Relaxed point defects in ZrO2 (Pca21)

Each is one defect in a periodic cell, named by the atoms that it adds and removes. Nearby atoms may have rearranged, and its site needn't be the most stable one. Unless it was free, the lattice is the bulk crystal's, which may come from another functional.

Tc in place of one Zr atom (O128TcZr63, charge +2, atomic moments summing to 0.9 μB), relaxed in r2SCAN:
192
Lattice="0 10.1458 10.1966 0 10.1458 -10.1966 -10.5737 10.1458 0" pbc="T T T"
O -1.074 10.392 -9.036
O -3.87 15.039 -8.901
O -6.505 15.401 -8.905
O -9.125 20.151 -8.931
O -7.215 18.104 -8.365
O -1.939 13.052 -8.336
Zr -0.137 8.964 -7.666
Zr -2.809 11.36 -7.625
Zr -5.459 14.033 -7.629
Zr -8.087 16.388 -7.646
O -1.417 10.328 -6.418
O -4.069 15.031 -6.357
O -6.714 15.401 -6.357
O -9.338 20.104 -6.381
O -8.669 22.508 -5.89
O -0.7 7.964 -5.845
O -3.365 12.333 -5.821
O -6.003 13.024 -5.809
O -0.716 13.007 -5.847
O -8.637 17.406 -5.825
O -3.351 17.409 -5.819
O -5.989 18.095 -5.815
Zr -2.481 8.965 -5.113
Zr -5.132 11.319 -5.089
Zr -7.766 14.027 -5.1
Zr -2.484 14.03 -5.094
Zr -10.41 16.422 -5.118
Zr -5.123 16.396 -5.086
Zr -7.76 19.096 -5.094
Zr -10.406 21.465 -5.105
O -1.211 5.277 -3.824
O -3.865 9.947 -3.817
O -6.514 10.337 -3.801
O -1.219 10.32 -3.84
O -9.161 15.021 -3.818
O -3.86 15.019 -3.808
O -6.508 15.387 -3.81
O -1.218 15.39 -3.817
O -9.145 20.094 -3.823
O -3.856 20.095 -3.816
O -6.498 20.463 -3.81
O -9.143 25.169 -3.815
O -1.933 7.935 -3.291
O -4.586 12.327 -3.265
O -1.932 13.01 -3.283
O -9.858 17.39 -3.268
O -4.574 17.399 -3.265
O -7.217 18.08 -3.271
O -1.926 18.093 -3.279
O -9.856 22.474 -3.294
O -7.215 23.154 -3.286
O -7.243 13.022 -3.246
Zr -0.134 3.927 -2.642
Zr -0.167 8.947 -2.56
Zr -2.795 6.245 -2.526
Zr -5.449 8.949 -2.55
Zr -8.079 11.324 -2.549
Zr -2.807 11.32 -2.549
Zr -5.447 14.026 -2.541
Zr -0.16 14.017 -2.548
Zr -8.082 16.4 -2.547
Zr -2.803 16.391 -2.547
Zr -5.441 19.101 -2.544
Zr -8.088 21.461 -2.546
O -1.411 5.078 -1.257
O -4.081 9.947 -1.262
O -6.756 10.3 -1.256
O -1.428 10.302 -1.276
O -4.075 15.021 -1.257
O -6.709 15.399 -1.258
O -1.43 15.389 -1.265
O -9.361 20.075 -1.26
O -4.076 20.112 -1.266
O -6.718 20.465 -1.258
O -9.357 25.176 -1.266
O -9.362 14.92 -1.243
O -0.729 7.884 -0.759
O -8.653 27.591 -0.755
O -3.335 7.229 -0.707
O -5.986 7.948 -0.714
O -3.365 12.334 -0.726
O -6.052 12.988 -0.733
O -0.714 13.009 -0.725
O -8.635 17.358 -0.714
O -3.353 17.414 -0.732
O -6 18.092 -0.723
O -0.719 18.079 -0.734
O -8.64 22.473 -0.729
O -3.309 22.487 -0.719
O -5.986 23.162 -0.721
O -8.673 12.234 -0.589
O -0.675 2.557 -0.543
Zr -5.137 6.251 0.002
Zr -7.743 8.926 0.031
Zr -2.479 8.948 0.001
Zr -5.118 11.319 0.007
Zr -2.481 14.027 0.009
Zr -7.736 14.061 0.034
Zr -10.402 16.376 0.007
Zr -5.114 16.406 0.001
Zr -7.765 19.088 0.007
Zr -2.473 19.109 -0.022
Zr -10.406 21.465 0.003
Zr -5.122 21.467 0.007
Zr -7.769 24.166 0.002
Zr -10.412 26.536 -0.009
Zr -2.562 3.895 0.067
Tc -10.298 11.361 0.063
O -1.22 5.252 1.286
O -3.846 9.955 1.284
O -6.478 10.324 1.299
O -1.206 10.316 1.275
O -9.151 15.009 1.305
O -3.85 15.041 1.293
O -6.504 15.387 1.279
O -1.209 15.418 1.286
O -9.131 20.098 1.298
O -3.802 20.135 1.286
O -6.48 20.464 1.287
O -9.145 25.176 1.281
O -9.882 12.296 1.706
O -4.574 7.261 1.829
O -1.926 7.954 1.829
O -4.572 12.34 1.819
O -7.226 13.024 1.835
O -1.926 13.029 1.835
O -9.863 17.402 1.812
O -4.561 17.42 1.817
O -7.211 18.088 1.833
O -1.917 18.154 1.826
O -9.861 22.475 1.836
O -4.566 22.505 1.815
O -7.22 23.166 1.836
O -9.839 27.574 1.805
Zr -2.795 11.328 2.547
Zr -2.791 16.423 2.546
Zr -0.175 3.916 2.574
Zr -2.804 6.277 2.567
Zr -5.422 8.954 2.563
Zr -0.15 8.96 2.556
Zr -8.033 11.316 2.57
Zr -5.431 14.033 2.565
Zr -0.157 14.032 2.552
Zr -8.093 16.406 2.564
Zr -5.435 19.103 2.56
Zr -8.087 21.47 2.562
O -1.417 5.247 3.826
O -4.058 9.964 3.835
O -6.701 10.329 3.842
O -1.414 10.34 3.826
O -9.367 15.039 3.842
O -4.062 15.038 3.84
O -6.711 15.401 3.834
O -1.426 15.406 3.831
O -4.069 20.112 3.833
O -6.711 20.47 3.841
O -9.351 25.18 3.83
O -9.355 20.1 3.864
O -0.713 7.949 4.369
O -3.346 12.34 4.379
O -6 13.014 4.371
O -0.695 13.038 4.407
O -8.64 17.411 4.376
O -3.352 17.417 4.367
O -5.992 18.099 4.385
O -8.637 22.472 4.397
Zr -2.474 8.968 5.091
Zr -5.116 11.328 5.112
Zr -7.767 14.033 5.097
Zr -2.484 14.036 5.099
Zr -10.413 16.409 5.115
Zr -5.119 16.402 5.111
Zr -7.767 19.1 5.111
Zr -10.411 21.477 5.113
O -1.215 10.326 6.368
O -3.844 15.027 6.397
O -6.498 15.393 6.382
O -9.141 20.085 6.451
O -4.563 12.338 6.925
O -9.863 17.405 6.925
O -4.562 17.393 6.945
O -7.204 18.084 6.919
O -1.894 13.025 6.957
O -9.853 22.479 6.968
Zr -2.798 11.321 7.637
Zr -5.45 14.026 7.649
Zr -8.093 16.394 7.64
Zr -0.197 8.95 7.659
O -1.45 10.298 8.891
O -4.085 15.023 8.949
O -6.723 15.399 8.935
O -9.462 20.196 9.04

Tc in place of one Zr atom (O64TcZr31, charge +3), loosely relaxed in HSE06:
96
Lattice="10.5737 0 0 5.2868 -10.1458 0 5.2868 0 -10.1966" pbc="T T T"
Tc 10.788 -9.005 -10.153
Zr 16.052 -8.95 -10.161
Zr 13.395 -6.263 -10.164
Zr 10.746 -3.94 -10.187
Zr 15.989 -3.86 -10.195
Zr 18.536 -6.225 -10.107
Zr 8.19 -1.272 -10.119
O 20.239 -9.914 -9.074
O 14.771 -10.011 -8.892
O 11.998 -5.277 -8.889
O 17.269 -5.213 -8.893
O 9.356 -4.9 -8.907
O 14.633 -4.888 -8.913
O 6.814 -0.145 -8.943
O 12.163 -0.09 -8.872
O 11.263 -8.011 -8.603
O 11.341 -2.833 -8.454
O 16.595 -7.864 -8.415
O 8.674 -7.277 -8.405
O 13.94 -7.284 -8.389
O 6.046 -2.844 -8.415
O 8.71 -2.216 -8.361
O 13.987 -2.149 -8.415
Zr 13.13 -8.979 -7.642
Zr 10.395 -6.226 -7.618
Zr 15.668 -6.231 -7.603
Zr 7.769 -3.871 -7.611
Zr 13.053 -3.849 -7.642
Zr 5.182 -1.23 -7.6
Zr 10.485 -1.201 -7.576
Zr 18.298 -8.849 -7.536
O 9.133 -9.968 -6.446
O 14.422 -9.96 -6.352
O 6.489 -5.225 -6.354
O 11.766 -5.21 -6.356
O 9.149 -4.902 -6.373
O 14.397 -4.886 -6.358
O 6.512 -0.154 -6.378
O 11.759 -0.122 -6.285
O 12.433 -7.88 -5.963
O 9.804 -7.301 -5.895
O 7.189 -2.842 -5.862
O 12.467 -2.803 -5.894
O 4.558 -2.186 -5.851
O 7.157 -7.895 -5.802
O 15.112 -7.271 -5.823
O 9.842 -2.201 -5.829
Zr 10.735 -8.952 -5.112
Zr 13.346 -6.257 -5.096
Zr 8.1 -6.229 -5.087
Zr 5.436 -3.856 -5.089
Zr 10.746 -3.865 -5.072
Zr 8.079 -1.175 -5.096
Zr 13.365 -1.159 -5.083
Zr 15.988 -8.928 -5.018
O 14.627 -9.98 -3.806
O 9.354 -9.948 -3.838
O 6.702 -5.251 -3.815
O 12.023 -5.236 -3.794
O 9.363 -4.902 -3.818
O 14.646 -4.876 -3.823
O 6.701 -0.175 -3.822
O 12.01 -0.184 -3.696
O 11.313 -7.907 -3.351
O 8.651 -7.274 -3.295
O 13.982 -7.306 -3.298
O 6.019 -2.873 -3.296
O 11.31 -2.867 -3.289
O 3.373 -2.226 -3.334
O 8.655 -2.221 -3.302
O 6.031 -7.925 -3.238
Zr 5.142 -6.205 -2.651
Zr 13.031 -8.96 -2.555
Zr 5.1 -1.2 -2.56
Zr 10.341 -1.221 -2.559
Zr 7.809 -8.923 -2.534
Zr 10.417 -6.254 -2.54
Zr 7.768 -3.897 -2.545
Zr 13.059 -3.878 -2.526
O 9.061 -10.062 -1.269
O 14.362 -9.988 -1.258
O 6.477 -5.342 -1.253
O 3.839 -5.108 -1.255
O 9.12 -4.914 -1.258
O 11.742 -5.218 -1.236
O 6.447 -0.179 -1.246
O 0.986 -0.01 -1.128
O 12.527 -7.899 -0.772
O 9.811 -7.337 -0.784
O 7.205 -2.906 -0.757
O 1.898 -2.814 -0.77
O 4.552 -2.319 -0.795
O 9.824 -2.207 -0.773
O 4.726 -7.666 -0.654
O 7.218 -8.072 -0.593
Zr 8.052 -1.234 -0.015

Tc in place of one Zr atom (O64TcZr31, charge +2, atomic moments summing to 0.9 μB), loosely relaxed in HSE06:
96
Lattice="10.5737 0 0 5.2868 -10.1458 0 5.2868 0 -10.1966" pbc="T T T"
Zr 16.029 -8.947 -10.167
Zr 13.42 -6.218 -10.152
Tc 10.936 -8.884 -10.074
Zr 18.545 -6.238 -10.11
Zr 8.127 -1.242 -10.142
O 20.158 -9.941 -9.114
O 14.743 -9.994 -8.903
O 12.007 -5.258 -8.886
O 17.281 -5.212 -8.889
O 9.359 -4.886 -8.912
O 14.647 -4.887 -8.911
O 6.82 -0.109 -8.908
O 12.115 -0.113 -8.886
O 11.333 -2.84 -8.451
O 11.295 -7.979 -8.447
O 16.611 -7.872 -8.414
O 13.959 -7.274 -8.38
O 8.671 -7.247 -8.375
O 6.051 -2.818 -8.426
O 8.695 -2.197 -8.377
O 13.974 -2.164 -8.402
Zr 5.159 -1.161 -7.677
Zr 13.145 -8.959 -7.601
Zr 18.338 -8.887 -7.597
Zr 10.397 -6.199 -7.6
Zr 15.691 -6.236 -7.602
Zr 7.772 -3.853 -7.62
Zr 13.06 -3.842 -7.631
Zr 10.476 -1.192 -7.612
O 9.151 -9.953 -6.437
O 14.452 -9.963 -6.364
O 6.491 -5.22 -6.356
O 9.144 -4.897 -6.372
O 14.406 -4.887 -6.361
O 6.518 -0.161 -6.378
O 11.77 -5.213 -6.339
O 11.787 -0.143 -6.318
O 12.478 -7.91 -5.882
O 9.835 -7.282 -5.863
O 7.201 -2.851 -5.853
O 12.478 -2.822 -5.872
O 4.563 -2.171 -5.872
O 9.853 -2.207 -5.859
O 7.19 -7.916 -5.827
O 15.133 -7.272 -5.82
Zr 10.738 -8.962 -5.108
Zr 16.014 -8.947 -5.05
Zr 8.099 -6.246 -5.09
Zr 13.36 -6.25 -5.082
Zr 10.74 -3.853 -5.053
Zr 5.436 -3.833 -5.11
Zr 8.097 -1.179 -5.102
Zr 13.38 -1.166 -5.101
O 9.347 -9.953 -3.835
O 14.642 -9.973 -3.85
O 6.703 -5.247 -3.819
O 12.025 -5.243 -3.789
O 9.365 -4.92 -3.82
O 14.649 -4.867 -3.831
O 6.702 -0.192 -3.825
O 12.007 -0.186 -3.734
O 8.672 -2.253 -3.352
O 11.286 -7.925 -3.331
O 8.628 -7.284 -3.279
O 13.975 -7.291 -3.278
O 6.01 -2.875 -3.295
O 11.303 -2.871 -3.271
O 3.364 -2.224 -3.333
O 6.017 -7.932 -3.238
Zr 5.144 -6.199 -2.666
Zr 13.024 -8.979 -2.565
Zr 7.774 -3.881 -2.555
Zr 5.093 -1.2 -2.553
Zr 7.776 -8.957 -2.543
Zr 10.408 -6.265 -2.544
Zr 13.052 -3.88 -2.528
Zr 10.334 -1.181 -2.525
O 8.928 -0.01 -1.412
O 9.037 -10.043 -1.267
O 3.847 -5.118 -1.26
O 9.122 -4.906 -1.265
O 6.474 -5.364 -1.244
O 11.747 -5.238 -1.238
O 6.372 -0.165 -1.242
O 1.022 -0.05 -1.121
O 12.53 -7.917 -0.76
O 9.819 -7.312 -0.768
O 7.193 -2.908 -0.771
O 1.91 -2.849 -0.761
O 4.526 -2.306 -0.791
O 9.824 -2.245 -0.771
O 7.228 -8.034 -0.577
O 4.633 -7.721 -0.559
Zr 5.459 -3.924 0
Zr 10.714 -3.862 0
Zr 8.061 -1.207 -0.026

Tc in place of one Zr atom (O64TcZr31, charge +1, atomic moments summing to 1.9 μB), loosely relaxed in HSE06:
96
Lattice="10.5737 0 0 5.2868 -10.1458 0 5.2868 0 -10.1966" pbc="T T T"
Tc 10.787 -8.962 -10.166
Zr 16.029 -8.963 -10.189
Zr 13.374 -6.259 -10.18
Zr 10.75 -3.895 -10.182
Zr 16.02 -3.887 -10.193
Zr 8.116 -1.212 -10.174
Zr 18.646 -6.286 -10.149
O 19.998 -9.897 -8.979
O 14.664 -9.977 -8.913
O 12.011 -5.252 -8.898
O 17.297 -5.241 -8.913
O 9.373 -4.894 -8.905
O 14.648 -4.897 -8.912
O 12.035 -0.161 -8.906
O 6.694 -0.144 -8.949
O 11.266 -7.972 -8.559
O 16.575 -7.926 -8.4
O 13.92 -7.282 -8.388
O 6.014 -2.856 -8.394
O 11.297 -2.864 -8.386
O 8.646 -2.191 -8.38
O 13.941 -2.161 -8.39
O 8.635 -7.245 -8.341
Zr 5.122 -1.178 -7.652
Zr 13.079 -8.974 -7.645
Zr 18.334 -8.936 -7.627
Zr 15.689 -6.256 -7.63
Zr 10.402 -6.244 -7.637
Zr 7.764 -3.884 -7.63
Zr 13.054 -3.869 -7.634
Zr 10.427 -1.186 -7.624
O 9.136 -9.971 -6.393
O 14.418 -9.967 -6.367
O 6.487 -5.243 -6.363
O 11.774 -5.235 -6.364
O 9.143 -4.904 -6.368
O 14.414 -4.898 -6.357
O 6.5 -0.169 -6.387
O 11.778 -0.167 -6.343
O 12.463 -7.91 -5.917
O 9.851 -7.288 -5.857
O 7.201 -7.935 -5.833
O 15.129 -7.285 -5.837
O 7.217 -2.873 -5.829
O 12.496 -2.855 -5.843
O 4.573 -2.201 -5.845
O 9.856 -2.202 -5.833
Zr 10.74 -8.963 -5.094
Zr 16.023 -8.954 -5.078
Zr 8.096 -6.257 -5.093
Zr 13.377 -6.261 -5.094
Zr 5.448 -3.878 -5.085
Zr 10.745 -3.881 -5.082
Zr 8.098 -1.189 -5.09
Zr 13.391 -1.186 -5.089
O 9.373 -9.971 -3.823
O 14.656 -9.977 -3.813
O 6.722 -5.257 -3.805
O 12.022 -5.248 -3.811
O 9.372 -4.902 -3.813
O 14.666 -4.908 -3.804
O 6.728 -0.17 -3.825
O 12.022 -0.19 -3.762
O 6.021 -7.936 -3.297
O 11.313 -7.929 -3.312
O 8.653 -7.281 -3.29
O 13.959 -7.289 -3.284
O 6.02 -2.869 -3.284
O 11.305 -2.87 -3.28
O 3.379 -2.225 -3.301
O 8.661 -2.2 -3.274
Zr 5.145 -6.266 -2.554
Zr 13.061 -8.957 -2.542
Zr 7.769 -8.942 -2.538
Zr 10.413 -6.261 -2.54
Zr 7.77 -3.884 -2.535
Zr 13.059 -3.9 -2.535
Zr 5.119 -1.195 -2.548
Zr 10.402 -1.187 -2.536
O 9.115 -10.001 -1.268
O 14.471 -9.935 -1.251
O 6.493 -5.271 -1.256
O 11.77 -5.247 -1.258
O 3.852 -4.999 -1.25
O 9.133 -4.907 -1.26
O 6.504 -0.18 -1.269
O 1.135 -0.084 -1.186
O 9.809 -7.311 -0.755
O 1.917 -2.85 -0.757
O 4.56 -2.239 -0.75
O 7.146 -7.971 -0.718
O 12.485 -7.934 -0.746
O 4.601 -7.437 -0.651
O 7.216 -2.874 -0.729
O 9.851 -2.201 -0.741
Zr 8.108 -1.174 -0.006

Tc in place of one Zr atom (O64TcZr31, atomic moments summing to 2.8 μB), loosely relaxed in HSE06:
96
Lattice="10.5737 0 0 5.2868 -10.1458 0 5.2868 0 -10.1966" pbc="T T T"
Zr 16.015 -8.954 -10.191
Zr 18.687 -6.308 -10.168
Zr 13.396 -6.225 -10.178
Tc 10.941 -8.876 -10.021
O 20.018 -9.915 -9.01
O 14.669 -9.969 -8.919
O 12.014 -5.239 -8.897
O 17.307 -5.248 -8.913
O 9.372 -4.871 -8.901
O 14.657 -4.883 -8.909
O 12.036 -0.158 -8.921
O 6.746 -0.104 -8.925
O 16.585 -7.93 -8.387
O 13.938 -7.263 -8.376
O 11.31 -2.852 -8.411
O 6.023 -2.84 -8.408
O 8.645 -2.184 -8.39
O 13.943 -2.166 -8.37
O 11.278 -7.917 -8.341
O 8.645 -7.239 -8.344
Zr 18.355 -8.943 -7.659
Zr 5.123 -1.162 -7.674
Zr 10.427 -1.184 -7.651
Zr 13.105 -8.939 -7.601
Zr 15.709 -6.252 -7.634
Zr 10.392 -6.201 -7.606
Zr 7.761 -3.877 -7.642
Zr 13.057 -3.862 -7.627
O 9.149 -9.96 -6.404
O 14.441 -9.97 -6.377
O 6.487 -5.243 -6.36
O 9.124 -4.893 -6.355
O 14.42 -4.893 -6.357
O 6.507 -0.168 -6.385
O 11.794 -0.176 -6.373
O 11.776 -5.226 -6.35
O 9.858 -2.209 -5.866
O 7.22 -7.946 -5.841
O 12.505 -7.936 -5.827
O 9.86 -7.266 -5.815
O 15.141 -7.284 -5.843
O 7.204 -2.872 -5.841
O 12.495 -2.857 -5.838
O 4.573 -2.194 -5.85
Zr 10.739 -8.96 -5.099
Zr 16.035 -8.966 -5.101
Zr 8.089 -6.271 -5.077
Zr 13.394 -6.254 -5.073
Zr 5.444 -3.88 -5.084
Zr 10.734 -3.865 -5.06
Zr 8.1 -1.195 -5.102
Zr 13.391 -1.18 -5.108
O 14.656 -9.974 -3.856
O 9.354 -9.969 -3.831
O 6.723 -5.254 -3.808
O 12.02 -5.252 -3.809
O 9.374 -4.923 -3.813
O 14.666 -4.915 -3.8
O 6.715 -0.194 -3.828
O 12.009 -0.192 -3.811
O 6.01 -7.946 -3.303
O 11.275 -7.95 -3.296
O 8.625 -7.285 -3.257
O 13.94 -7.289 -3.271
O 6.005 -2.874 -3.286
O 11.294 -2.881 -3.271
O 8.663 -2.25 -3.348
O 3.362 -2.222 -3.31
Zr 7.768 -3.891 -2.551
Zr 5.106 -1.192 -2.554
Zr 7.732 -8.975 -2.537
Zr 13.042 -8.984 -2.547
Zr 5.128 -6.3 -2.517
Zr 10.408 -6.273 -2.54
Zr 13.057 -3.901 -2.538
Zr 10.376 -1.17 -2.519
O 14.256 -10.142 -1.398
O 9.087 -9.991 -1.274
O 6.502 -5.273 -1.253
O 11.783 -5.261 -1.267
O 3.857 -4.964 -1.25
O 9.141 -4.896 -1.265
O 6.406 -0.169 -1.266
O 1.125 -0.124 -1.252
O 1.926 -2.866 -0.754
O 7.199 -2.875 -0.76
O 4.543 -2.232 -0.754
O 7.212 -7.954 -0.666
O 12.496 -7.952 -0.737
O 4.616 -7.388 -0.68
O 9.838 -7.279 -0.734
O 9.849 -2.242 -0.738
Zr 5.455 -3.893 -0.002
Zr 10.749 -3.894 -0.006
Zr 2.801 -1.197 0.001
Zr 8.086 -1.188 -0.018

Tc in place of one Zr atom (O64TcZr31, charge -1, atomic moments summing to 1.9 μB), loosely relaxed in HSE06:
96
Lattice="10.5737 0 0 5.2868 -10.1458 0 5.2868 0 -10.1966" pbc="T T T"
Zr 16.007 -8.945 -10.195
Zr 18.719 -6.311 -10.182
Zr 10.736 -3.879 -10.194
Tc 10.998 -8.894 -9.979
O 19.982 -9.949 -8.977
O 14.648 -9.97 -8.94
O 12.007 -5.256 -8.904
O 17.303 -5.265 -8.92
O 9.367 -4.872 -8.904
O 14.652 -4.887 -8.911
O 6.722 -0.223 -8.866
O 12.013 -0.171 -8.926
O 16.577 -7.948 -8.379
O 13.932 -7.278 -8.405
O 6.002 -2.884 -8.383
O 11.304 -2.864 -8.396
O 8.647 -2.202 -8.396
O 13.938 -2.19 -8.36
O 8.633 -7.239 -8.34
O 11.25 -7.949 -8.233
Zr 18.366 -8.963 -7.675
Zr 5.116 -1.168 -7.672
Zr 10.407 -1.182 -7.664
Zr 13.057 -8.955 -7.643
Zr 15.702 -6.259 -7.647
Zr 10.389 -6.205 -7.608
Zr 7.754 -3.885 -7.649
Zr 13.052 -3.881 -7.631
O 9.146 -9.966 -6.391
O 14.435 -9.973 -6.397
O 6.484 -5.254 -6.362
O 9.121 -4.894 -6.355
O 14.419 -4.901 -6.358
O 6.5 -0.175 -6.36
O 11.794 -0.187 -6.382
O 11.773 -5.228 -6.349
O 15.147 -7.284 -5.852
O 9.861 -2.203 -5.868
O 7.231 -7.955 -5.848
O 12.523 -7.949 -5.806
O 9.862 -7.256 -5.798
O 7.208 -2.874 -5.84
O 12.499 -2.866 -5.83
O 4.566 -2.204 -5.83
Zr 10.746 -8.954 -5.101
Zr 16.037 -8.969 -5.121
Zr 8.086 -6.272 -5.077
Zr 13.401 -6.264 -5.069
Zr 5.448 -3.891 -5.079
Zr 10.732 -3.861 -5.062
Zr 8.1 -1.187 -5.11
Zr 13.389 -1.181 -5.101
O 14.659 -9.965 -3.866
O 9.359 -9.966 -3.835
O 6.741 -5.239 -3.811
O 12.023 -5.249 -3.815
O 9.379 -4.911 -3.815
O 14.673 -4.917 -3.795
O 6.72 -0.193 -3.821
O 12.005 -0.189 -3.815
O 6.009 -7.936 -3.339
O 11.276 -7.946 -3.291
O 8.637 -7.276 -3.267
O 13.938 -7.282 -3.264
O 6.003 -2.862 -3.287
O 11.293 -2.876 -3.27
O 3.357 -2.21 -3.294
O 8.668 -2.238 -3.349
Zr 10.416 -6.263 -2.55
Zr 7.768 -3.875 -2.555
Zr 5.108 -1.178 -2.555
Zr 7.727 -8.956 -2.539
Zr 13.041 -8.979 -2.549
Zr 5.138 -6.32 -2.473
Zr 13.06 -3.9 -2.539
Zr 10.387 -1.158 -2.518
O 8.957 -0.016 -1.42
O 9.095 -9.971 -1.282
O 11.791 -5.257 -1.276
O 6.504 -5.217 -1.262
O 3.856 -4.92 -1.252
O 9.145 -4.887 -1.273
O 6.405 -0.157 -1.267
O 1.156 -0.127 -1.249
O 7.228 -7.879 -0.767
O 7.201 -2.855 -0.755
O 12.508 -7.962 -0.729
O 4.625 -7.31 -0.686
O 9.87 -7.255 -0.736
O 1.926 -2.866 -0.743
O 4.546 -2.211 -0.749
O 9.861 -2.238 -0.733
Zr 8.104 -6.226 -0.003
Zr 10.752 -3.901 -0.001
Zr 2.791 -1.172 -0.006
Zr 8.095 -1.178 -0.002

Tc in place of one Zr atom (O64TcZr31, charge -2, atomic moments summing to 1 μB), loosely relaxed in HSE06:
96
Lattice="10.5737 0 0 5.2868 -10.1458 0 5.2868 0 -10.1966" pbc="T T T"
Zr 13.363 -6.261 -10.196
Zr 18.733 -6.31 -10.189
Zr 10.731 -3.872 -10.195
Zr 16.037 -3.905 -10.191
Tc 11.077 -8.851 -9.93
O 14.645 -9.976 -8.961
O 19.947 -9.95 -8.957
O 11.998 -5.271 -8.895
O 17.302 -5.27 -8.919
O 9.364 -4.871 -8.911
O 14.656 -4.883 -8.904
O 6.712 -0.271 -8.858
O 12.004 -0.181 -8.939
O 16.574 -7.959 -8.378
O 13.923 -7.26 -8.393
O 6 -2.894 -8.376
O 11.305 -2.875 -8.39
O 8.654 -2.207 -8.399
O 13.94 -2.202 -8.365
O 8.631 -7.231 -8.335
O 11.219 -7.989 -8.022
Zr 18.381 -8.975 -7.693
Zr 13.016 -8.95 -7.666
Zr 15.704 -6.262 -7.652
Zr 7.756 -3.883 -7.654
Zr 5.112 -1.156 -7.686
Zr 10.404 -1.182 -7.674
Zr 10.389 -6.22 -7.595
Zr 13.061 -3.892 -7.634
O 9.159 -9.962 -6.387
O 14.446 -9.98 -6.415
O 6.487 -5.258 -6.361
O 9.126 -4.889 -6.353
O 14.428 -4.899 -6.356
O 6.51 -0.2 -6.352
O 11.81 -0.195 -6.404
O 11.787 -5.24 -6.34
O 7.246 -7.963 -5.854
O 15.16 -7.279 -5.854
O 9.871 -2.207 -5.868
O 7.223 -2.881 -5.835
O 12.51 -2.876 -5.828
O 4.576 -2.207 -5.829
O 12.561 -7.979 -5.726
O 9.872 -7.229 -5.748
Zr 16.041 -8.976 -5.147
Zr 10.763 -8.945 -5.116
Zr 8.09 -6.276 -5.074
Zr 13.414 -6.265 -5.062
Zr 5.455 -3.891 -5.079
Zr 10.743 -3.866 -5.064
Zr 8.111 -1.183 -5.116
Zr 13.401 -1.189 -5.114
O 14.67 -9.963 -3.873
O 9.373 -9.972 -3.847
O 12.032 -5.25 -3.808
O 6.76 -5.23 -3.804
O 9.39 -4.901 -3.808
O 14.688 -4.922 -3.795
O 6.727 -0.195 -3.821
O 12.003 -0.193 -3.85
O 6.011 -7.937 -3.369
O 11.273 -7.959 -3.264
O 8.651 -7.274 -3.276
O 6.008 -2.861 -3.287
O 11.296 -2.873 -3.272
O 3.361 -2.207 -3.296
O 8.671 -2.232 -3.346
O 13.943 -7.274 -3.243
Zr 7.734 -8.972 -2.568
Zr 13.053 -8.981 -2.557
Zr 5.119 -1.175 -2.56
Zr 5.151 -6.336 -2.459
Zr 10.412 -6.268 -2.544
Zr 7.781 -3.869 -2.542
Zr 13.062 -3.892 -2.534
Zr 10.412 -1.145 -2.51
O 8.973 -0.014 -1.428
O 9.126 -9.957 -1.296
O 11.789 -5.257 -1.273
O 6.493 -5.203 -1.257
O 3.852 -4.902 -1.256
O 9.134 -4.899 -1.266
O 1.236 -0.17 -1.281
O 6.424 -0.161 -1.274
O 7.269 -7.847 -0.879
O 4.554 -2.203 -0.753
O 12.526 -7.972 -0.722
O 4.636 -7.268 -0.679
O 9.888 -7.249 -0.715
O 1.935 -2.879 -0.735
O 7.207 -2.85 -0.746
O 9.869 -2.239 -0.734
Zr 10.729 -8.951 -0.009
Zr 2.785 -1.158 -0.028
Zr 8.112 -1.169 -0.004
